Relaxed structures from a DFT study of these cases:
- B in place of one Si atom in the top plane of the Si-terminated ZrSi2(021) surface; axes c < a < b
- B in place of one Si atom 0.4 Å below the Si-terminated ZrSi2(021) surface; axes c < a < b
- B in place of one Si atom 5.3 Å below the Si-terminated ZrSi2(021) surface; axes c < a < b
- B in place of one Si atom 5.6 Å below the Si-terminated ZrSi2(021) surface; axes c < a < b

They can include metastable forms, forms that only their symmetry keeps from distorting, and reference structures, such as a clean host or a free molecule. Many lattices were held, and may come from another functional. Learned potentials proposed many of the starting structures, and made any amorphous part.

A slab (1 B, 31 Si and 16 Zr atoms), relaxed in rev-vdW-DF2 with the first 16 atoms held:
48
Lattice="8.4584 0 0 -1.6152 7.2137 0 0 0 25.7" pbc="T T F"
Si 7.926 1.775 5.5
Si 7.119 5.381 5.5
Si 4.59 1.028 5.852
Si 3.782 4.634 5.852
Zr 1.922 0.43 6.544
Zr 1.115 4.037 6.544
Zr 6.049 3.248 6.8
Zr 5.241 6.855 6.8
Si 3.381 2.651 7.493
Si 2.574 6.258 7.493
Si 0.045 1.904 7.844
Si -0.763 5.511 7.844
Si 6.331 1.417 8.789
Si 5.524 5.024 8.789
Si 2.995 0.67 9.141
Si 2.187 4.277 9.141
Zr 0.324 0.073 9.842
Zr -0.483 3.679 9.842
Zr 4.461 2.896 10.142
Zr 3.654 6.499 10.141
Si 1.797 2.298 10.793
Si 0.99 5.904 10.792
Si 6.897 1.547 11.137
Si 6.1 5.154 11.136
Si 4.761 1.067 12.133
Si 3.975 4.68 12.144
Si 1.394 0.314 12.449
Si 0.581 3.917 12.461
Zr 6.389 3.334 13.128
Zr 5.585 6.928 13.121
Zr 2.871 2.555 13.394
Zr 2.065 6.13 13.396
Si 0.205 1.938 14.107
Si -0.612 5.55 14.105
Si 5.405 1.213 14.488
Si 4.574 4.816 14.539
Si 3.201 0.723 15.298
Si 2.373 4.318 15.412
Si 7.417 3.551 15.849
Si 6.581 7.162 15.844
Zr 4.668 2.882 16.467
Zr 3.818 6.604 16.463
Zr 1.335 2.119 16.712
Zr 0.498 5.866 16.716
B 3.273 0.734 17.25
Si 7.1 1.583 17.331
Si 6.307 5.205 17.336
Si 2.608 4.37 17.746

A slab (1 B, 31 Si and 16 Zr atoms), relaxed in rev-vdW-DF2 with the first 16 atoms held:
48
Lattice="8.4584 0 0 -1.6152 7.2137 0 0 0 25.7" pbc="T T F"
Si 7.926 1.775 5.5
Si 7.119 5.381 5.5
Si 4.59 1.028 5.852
Si 3.782 4.634 5.852
Zr 1.922 0.43 6.544
Zr 1.115 4.037 6.544
Zr 6.049 3.248 6.8
Zr 5.241 6.855 6.8
Si 3.381 2.651 7.493
Si 2.574 6.258 7.493
Si 0.045 1.904 7.844
Si -0.763 5.511 7.844
Si 6.331 1.417 8.789
Si 5.524 5.024 8.789
Si 2.995 0.67 9.141
Si 2.187 4.277 9.141
Zr 0.326 0.074 9.844
Zr -0.482 3.679 9.843
Zr 4.457 2.897 10.143
Zr 3.654 6.496 10.139
Si 1.801 2.297 10.782
Si 0.991 5.906 10.789
Si 6.9 1.546 11.137
Si 6.094 5.155 11.143
Si 4.753 1.061 12.114
Si 3.96 4.679 12.143
Si 1.39 0.305 12.459
Si 0.581 3.929 12.456
Zr 6.376 3.33 13.126
Zr 5.574 6.928 13.131
Zr 2.877 2.542 13.406
Zr 2.065 6.143 13.413
Si 0.214 1.951 14.037
Si -0.604 5.547 14.067
Si 5.338 1.199 14.471
Si 4.573 4.818 14.517
Si 3.181 0.715 15.402
Si 2.401 4.322 15.405
Si 7.378 3.537 15.912
Si 6.564 7.16 15.938
B 6.91 1.544 16.47
Zr 4.715 2.91 16.463
Zr 3.886 6.601 16.467
Zr 1.231 2.171 16.565
Zr 0.45 5.775 16.65
Si 6.274 5.184 17.396
Si 3.389 0.784 17.741
Si 2.598 4.345 17.74

A slab (1 B, 31 Si and 16 Zr atoms), relaxed in rev-vdW-DF2 with the first 16 atoms held:
48
Lattice="8.4584 0 0 -1.6152 7.2137 0 0 0 25.7" pbc="T T F"
Si 7.926 1.775 5.5
Si 7.119 5.381 5.5
Si 4.59 1.028 5.852
Si 3.782 4.634 5.852
Zr 1.922 0.43 6.544
Zr 1.115 4.037 6.544
Zr 6.049 3.248 6.8
Zr 5.241 6.855 6.8
Si 3.381 2.651 7.493
Si 2.574 6.258 7.493
Si 0.045 1.904 7.844
Si -0.763 5.511 7.844
Si 6.331 1.417 8.789
Si 5.524 5.024 8.789
Si 2.995 0.67 9.141
Si 2.187 4.277 9.141
Zr -0.463 3.685 9.834
Zr 0.326 0.072 9.86
Zr 4.456 2.89 10.131
Zr 3.65 6.502 10.132
Si 1.787 2.188 10.871
Si 0.938 5.994 10.865
Si 6.918 1.564 11.113
Si 6.101 5.143 11.113
Si 4.795 1.079 12.115
Si 3.961 4.675 12.119
B 1.392 0.318 12.442
Si 0.623 3.929 12.427
Zr 5.625 6.944 13.049
Zr 6.426 3.338 13.084
Zr 2.904 2.514 13.379
Zr 2.078 6.186 13.378
Si 0.316 1.831 13.924
Si -0.551 5.698 13.922
Si 5.452 1.219 14.471
Si 4.624 4.835 14.462
Si 2.446 4.343 15.343
Si 3.273 0.735 15.371
Si 7.476 3.576 15.718
Si 6.656 7.176 15.74
Zr 4.751 2.97 16.417
Zr 3.95 6.57 16.424
Zr 1.32 2.188 16.585
Zr 0.513 5.802 16.588
Si 7.182 1.62 17.232
Si 6.383 5.205 17.238
Si 3.46 0.783 17.7
Si 2.65 4.385 17.682

A slab (1 B, 31 Si and 16 Zr atoms), relaxed in rev-vdW-DF2 with the first 16 atoms held:
48
Lattice="8.4584 0 0 -1.6152 7.2137 0 0 0 25.7" pbc="T T F"
Si 7.926 1.775 5.5
Si 7.119 5.381 5.5
Si 4.59 1.028 5.852
Si 3.782 4.634 5.852
Zr 1.922 0.43 6.544
Zr 1.115 4.037 6.544
Zr 6.049 3.248 6.8
Zr 5.241 6.855 6.8
Si 3.381 2.651 7.493
Si 2.574 6.258 7.493
Si 0.045 1.904 7.844
Si -0.763 5.511 7.844
Si 6.331 1.417 8.789
Si 5.524 5.024 8.789
Si 2.995 0.67 9.141
Si 2.187 4.277 9.141
Zr 0.335 0.076 9.804
Zr -0.5 3.675 9.817
Zr 4.468 2.897 10.131
Zr 3.658 6.501 10.124
Si 1.805 2.286 10.76
Si 0.981 5.922 10.761
Si 6.109 5.198 11.147
Si 6.92 1.51 11.15
Si 4.703 1.038 12.108
Si 3.922 4.688 12.103
Si 0.571 3.913 12.371
Zr 6.309 3.313 13.086
Zr 5.575 6.925 13.175
Zr 2.811 2.547 13.386
Zr 1.997 6.113 13.392
Si 0.118 2.044 14.011
Si -0.636 5.421 14.009
B 1.133 0.254 14.524
Si 5.333 1.194 14.481
Si 4.465 4.796 14.466
Si 3.161 0.714 15.384
Si 2.292 4.3 15.371
Si 7.334 3.55 15.777
Si 6.419 7.124 16.035
Zr 4.623 2.936 16.435
Zr 3.785 6.533 16.442
Zr 1.188 2.14 16.591
Zr 0.373 5.786 16.605
Si 7.033 1.659 17.37
Si 6.258 5.12 17.375
Si 3.324 0.751 17.721
Si 2.513 4.351 17.71

A slab (1 B, 31 Si and 16 Zr atoms), relaxed in rev-vdW-DF2 with the first 16 atoms held:
48
Lattice="8.4584 0 0 -1.6152 7.2137 0 0 0 25.7" pbc="T T F"
Si 7.926 1.775 5.5
Si 7.119 5.381 5.5
Si 4.59 1.028 5.852
Si 3.782 4.634 5.852
Zr 1.922 0.43 6.544
Zr 1.115 4.037 6.544
Zr 6.049 3.248 6.8
Zr 5.241 6.855 6.8
Si 3.381 2.651 7.493
Si 2.574 6.258 7.493
Si 0.045 1.904 7.844
Si -0.763 5.511 7.844
Si 6.331 1.417 8.789
Si 5.524 5.024 8.789
Si 2.995 0.67 9.141
Si 2.187 4.277 9.141
Zr 0.309 0.082 9.83
Zr -0.478 3.667 9.838
Zr 4.474 2.848 10.185
Zr 3.644 6.545 10.184
Si 1.812 2.289 10.767
Si 0.998 5.917 10.766
Si 6.795 1.523 11.134
Si 6.118 5.156 11.11
Si 4.006 4.685 12.112
B 5.034 1.129 12.201
Si 1.436 0.324 12.409
Si 0.645 3.934 12.418
Zr 6.437 3.335 13.076
Zr 5.623 6.944 13.076
Zr 2.98 2.503 13.309
Zr 2.15 6.228 13.306
Si 0.261 1.953 14.026
Si -0.533 5.565 14.026
Si 5.344 1.201 14.296
Si 4.655 4.833 14.45
Si 3.255 0.731 15.337
Si 2.458 4.342 15.285
Si 7.482 3.574 15.75
Si 6.677 7.179 15.754
Zr 4.784 2.953 16.363
Zr 3.97 6.593 16.364
Zr 1.35 2.203 16.593
Zr 0.541 5.798 16.592
Si 7.198 1.612 17.251
Si 6.381 5.214 17.26
Si 2.699 4.395 17.63
Si 3.507 0.788 17.664
